Relaxed structures: F-43m AlSb(110) on P63/mmc SrCuAs(10-10)

4 cells of AlSb(110) on 3 of SrCuAs(10-10), with [1-10] along [0001]; the film is strained by +3.2% and −2.4% in the plane and −0.7% along its normal. The learned potential PET-MAD placed the film on the substrate, for up to three pairs of terminations. DFT then relaxed up to 6 Å on each side of the interface, with the rest of the substrate held and the rest of the film rigid, and the same atoms of each slab alone.

The strained slab of F-43m AlSb(110) alone (44 Al and 44 Sb atoms), relaxed in r2SCAN+rVV10:
88
Lattice="0 8.5123 0 -12.7259 0 0 0 0 35.84" pbc="T T F"
Sb -9.753 4.243 6.881
Sb -3.39 4.244 6.879
Sb -9.753 8.499 6.882
Sb -3.391 8.498 6.879
Al -11.054 2.116 7.692
Al -4.689 2.116 7.691
Al -11.051 6.372 7.693
Al -4.688 6.371 7.692
Al -8.383 4.242 9.181
Al -2.022 4.242 9.18
Al -8.383 8.499 9.181
Al -2.023 8.498 9.18
Sb -6.774 2.114 9.302
Sb -0.413 2.113 9.3
Sb -6.775 6.371 9.302
Sb -0.413 6.371 9.302
Al -11.52 2.108 11.445
Al -5.158 2.108 11.445
Sb -9.908 4.237 11.412
Sb -3.544 4.236 11.413
Al -11.521 6.364 11.445
Al -5.157 6.364 11.445
Sb -9.908 8.492 11.412
Sb -3.545 8.493 11.413
Sb -6.748 2.099 13.591
Sb -0.385 2.099 13.591
Al -8.352 4.228 13.591
Al -1.989 4.228 13.591
Sb -6.748 6.356 13.591
Sb -0.385 6.356 13.591
Al -8.352 8.484 13.591
Al -1.989 8.484 13.591
Al -11.534 2.1 15.755
Al -5.17 2.1 15.755
Sb -9.93 4.228 15.755
Sb -3.567 4.228 15.755
Al -11.534 6.356 15.755
Al -5.17 6.356 15.755
Sb -9.93 8.484 15.755
Sb -3.567 8.484 15.755
Sb -6.748 2.099 17.919
Sb -0.385 2.099 17.919
Al -8.352 4.228 17.919
Al -1.989 4.228 17.919
Sb -6.748 6.356 17.919
Sb -0.385 6.356 17.919
Al -8.352 8.484 17.919
Al -1.989 8.484 17.919
Al -11.534 2.1 20.083
Al -5.17 2.1 20.083
Sb -9.93 4.228 20.083
Sb -3.567 4.228 20.083
Al -11.534 6.356 20.083
Al -5.17 6.356 20.083
Sb -9.93 8.484 20.083
Sb -3.567 8.484 20.083
Sb -6.748 2.099 22.247
Sb -0.385 2.099 22.247
Al -8.352 4.228 22.247
Al -1.989 4.228 22.247
Sb -6.748 6.356 22.247
Sb -0.385 6.356 22.247
Al -8.352 8.484 22.247
Al -1.989 8.484 22.247
Al -11.521 2.108 24.396
Al -5.158 2.108 24.396
Sb -9.906 4.237 24.427
Sb -3.543 4.237 24.427
Al -11.521 6.365 24.396
Al -5.158 6.365 24.396
Sb -9.906 8.493 24.427
Sb -3.543 8.493 24.427
Sb -6.778 2.114 26.539
Sb -0.415 2.114 26.539
Sb -6.778 6.37 26.539
Sb -0.415 6.37 26.539
Al -8.387 4.242 26.663
Al -2.024 4.242 26.663
Al -8.387 8.499 26.663
Al -2.024 8.499 26.663
Al -11.057 2.116 28.148
Al -4.694 2.116 28.148
Al -11.057 6.372 28.148
Al -4.694 6.372 28.148
Sb -9.761 4.243 28.961
Sb -3.398 4.243 28.961
Sb -9.761 8.499 28.961
Sb -3.398 8.499 28.961
